Relaxed structures from a DFT study of one Sr atom on free-standing graphene with a six-atom hole (one ring) whose 6 rim atoms are replaced by O

They can include metastable forms and reference structures, such as a clean host or a free molecule. Learned potentials proposed many of the starting structures, and made any amorphous part.

A slab (C60O6Sr, net moment 0.8 μB), relaxed in r2SCAN+rVV10:
67
Lattice="14.7285 0 0 -7.3642 12.7552 0 0 0 14" pbc="T T F"
Sr -0.001 0 7.006
C 3.654 0.696 7.004
C 6.124 0.707 7
C 8.602 0.707 6.995
C 11.072 0.696 6.994
O 2.418 1.396 7.005
C 4.886 1.409 7.002
C 7.363 1.417 6.997
C 9.841 1.408 6.994
O 12.309 1.396 6.998
O -0.002 2.793 7.004
C 2.428 2.816 7.006
C 4.897 2.828 7.003
C 7.363 2.832 6.998
C 9.83 2.828 6.996
C 12.297 2.818 6.999
C -1.226 3.513 7.001
C 1.224 3.511 7.006
C 3.663 3.529 7.004
C 6.128 3.539 7
C 8.597 3.539 6.997
C 11.064 3.527 6.998
C -1.225 4.937 7
C 1.223 4.937 7.004
C 3.674 4.951 7.002
C 6.132 4.963 6.999
C 8.593 4.962 6.997
C 11.053 4.952 6.998
C -2.452 5.658 6.999
C -0.001 5.655 7.002
C 2.449 5.658 7.003
C 4.908 5.669 7
C 7.363 5.679 6.998
C 9.818 5.669 6.998
C -2.457 7.087 6.999
C -0.001 7.077 7
C 2.454 7.086 6.999
C 4.913 7.098 6.998
C 7.363 7.1 6.997
C 9.813 7.098 6.998
C -3.691 7.804 6.998
C -1.231 7.794 6.999
C 1.229 7.793 6.998
C 3.688 7.805 6.997
C 6.139 7.818 6.996
C 8.587 7.819 6.999
C -3.702 9.228 6.999
C -1.236 9.216 6.998
C 1.234 9.217 6.996
C 3.699 9.227 6.995
C 6.138 9.244 6.997
C 8.588 9.242 7
C -4.936 9.938 7
C -2.468 9.928 6.999
C -0.001 9.924 6.997
C 2.465 9.927 6.995
C 4.934 9.939 6.996
O 7.364 9.962 7
C -2.479 11.347 7.001
C -0.002 11.339 6.997
C 2.476 11.347 6.994
O -4.948 11.36 7.001
O 4.943 11.359 6.996
C -1.24 12.049 6.999
C 1.238 12.049 6.995
C -3.71 12.06 7.003
C 3.708 12.059 6.994
